Relaxed crystal structures

NiIr3Ge4 (Pm), relaxed in r2SCAN:
{"group": "Pm", "cell": {"a": 5.488, "b": 3.548, "c": 6.214, "beta": 90.11}, "sites": [["Ni", "1a", 0, 0, 0], ["Ir", "1a", 0.5001, 0, 0.0888], ["Ir", "1b", 0.4973, 0.5, 0.493], ["Ir", "1b", 0.995, 0.5, 0.5899], ["Ge", "1a", 0.1903, 0, 0.3712], ["Ge", "1a", 0.69, 0, 0.7194], ["Ge", "1b", 0.3072, 0.5, 0.872], ["Ge", "1b", 0.8103, 0.5, 0.2071]]}

Ni11BeGe4 (I41/amd), relaxed in r2SCAN:
{"group": "I4_1/amd", "origin": 1, "cell": {"a": 7.103, "c": 13.852}, "sites": [["Be", "4a", 0, 0, 0], ["Ni", "4b", 0, 0, 0.5], ["Ni", "8e", 0, 0, 0.2483], ["Ni", "8c", 0, 0.25, 0.125], ["Ni", "8d", 0, 0.25, 0.625], ["Ni", "16h", 0, 0.2441, 0.8816], ["Ge", "16g", 0.2556, 0.2556, 0]]}

Ni7BeGe4 (Pm), relaxed in r2SCAN:
{"group": "Pm", "cell": {"a": 4.948, "b": 3.822, "c": 7.263, "beta": 89.79}, "sites": [["Be", "1a", 0.04, 0, 0.21], ["Ni", "1a", 0.5435, 0, 0.2361], ["Ni", "1b", 0.9579, 0.5, 0.7468], ["Ni", "1b", 0.4591, 0.5, 0.68], ["Ni", "1a", 0.1856, 0, 0.5136], ["Ni", "1a", 0.6768, 0, 0.8968], ["Ni", "1b", 0.8308, 0.5, 0.3926], ["Ni", "1b", 0.2755, 0.5, 0.0341], ["Ge", "1a", 0.7121, 0, 0.5717], ["Ge", "1a", 0.2059, 0, 0.8455], ["Ge", "1b", 0.3161, 0.5, 0.3588], ["Ge", "1b", 0.7751, 0.5, 0.0665]]}

Ni8BeGe3 (Pm), relaxed in r2SCAN:
{"group": "Pm", "cell": {"a": 4.97, "b": 3.707, "c": 7.155, "beta": 89.76}, "sites": [["Ni", "1a", 0.04, 0, 0.21], ["Ni", "1a", 0.5412, 0, 0.2897], ["Ni", "1b", 0.9272, 0.5, 0.7793], ["Ni", "1b", 0.441, 0.5, 0.7092], ["Ni", "1a", 0.1249, 0, 0.5617], ["Ni", "1a", 0.659, 0, 0.9255], ["Ni", "1b", 0.8054, 0.5, 0.4453], ["Ni", "1b", 0.3186, 0.5, 0.0608], ["Be", "1a", 0.6807, 0, 0.6082], ["Ge", "1a", 0.1942, 0, 0.8792], ["Ge", "1b", 0.2855, 0.5, 0.396], ["Ge", "1b", 0.7817, 0.5, 0.1121]]}

Ni11BeGe4 (I4/mmm), relaxed in r2SCAN:
{"group": "I4/mmm", "cell": {"a": 7.1, "c": 13.851}, "sites": [["Be", "4e", 0, 0, 0.124], ["Ni", "4e", 0, 0, 0.3741], ["Ni", "8g", 0, 0.5, 0.1249], ["Ni", "8i", 0.2436, 0, 0], ["Ni", "8j", 0.2484, 0.5, 0], ["Ni", "16n", 0, 0.2469, 0.2449], ["Ge", "16m", 0.2547, 0.2547, 0.1251]]}

Ni17BeGe6 (P4/nmm), relaxed in r2SCAN:
{"group": "P4/nmm", "origin": 1, "cell": {"a": 7.088, "c": 10.457}, "sites": [["Be", "2c", 0, 0.5, 0.3322], ["Ni", "2c", 0, 0.5, 0.003], ["Ni", "2c", 0, 0.5, 0.6646], ["Ni", "2a", 0, 0, 0], ["Ni", "4f", 0, 0, 0.3346], ["Ni", "8i", 0, 0.2536, 0.1737], ["Ni", "8i", 0, 0.2532, 0.4928], ["Ni", "8i", 0, 0.2492, 0.8344], ["Ge", "4d", 0.25, 0.25, 0], ["Ge", "8j", 0.2563, 0.7563, 0.3338]]}

Ni14BeGe5 (P4/nmm), relaxed in r2SCAN:
{"group": "P4/nmm", "origin": 1, "cell": {"a": 5.016, "c": 17.379}, "sites": [["Be", "2c", 0, 0.5, 0.1998], ["Ni", "2c", 0, 0.5, -0.0005], ["Ni", "2c", 0, 0.5, 0.3983], ["Ni", "2c", 0, 0.5, 0.6018], ["Ni", "2c", 0, 0.5, 0.801], ["Ni", "8j", 0.2468, 0.7468, 0.1024], ["Ni", "8j", 0.2473, 0.7473, 0.296], ["Ni", "4e", 0.25, 0.25, 0.5], ["Ge", "2a", 0, 0, 0], ["Ge", "4f", 0, 0, 0.1996], ["Ge", "4f", 0, 0, 0.3996]]}

Ni8AlGe3 (Pm), relaxed in r2SCAN:
{"group": "Pm", "cell": {"a": 5.001, "b": 3.786, "c": 7.239, "beta": 91.13}, "sites": [["Ni", "1a", 0.045, 0, 0.21], ["Ni", "1a", 0.546, 0, 0.2825], ["Ni", "1b", 0.9371, 0.5, 0.7854], ["Ni", "1b", 0.4397, 0.5, 0.7219], ["Ni", "1a", 0.1661, 0, 0.5589], ["Ni", "1a", 0.6629, 0, 0.9377], ["Ni", "1b", 0.8365, 0.5, 0.4355], ["Ni", "1b", 0.3187, 0.5, 0.0646], ["Al", "1a", 0.6919, 0, 0.6086], ["Ge", "1a", 0.1968, 0, 0.8843], ["Ge", "1b", 0.3089, 0.5, 0.3955], ["Ge", "1b", 0.789, 0.5, 0.1103]]}

Ni3Ge (P63/mmc), relaxed in r2SCAN:
{"group": "P6_3/mmc", "cell": {"a": 5.003, "c": 12.206}, "sites": [["Ni", "6h", 0.5035, 0.007, 0.25], ["Ni", "12k", 0.8337, 0.6674, 0.0825], ["Ge", "2b", 0, 0, 0.25], ["Ge", "4f", "1/3", "2/3", 0.0856]]}
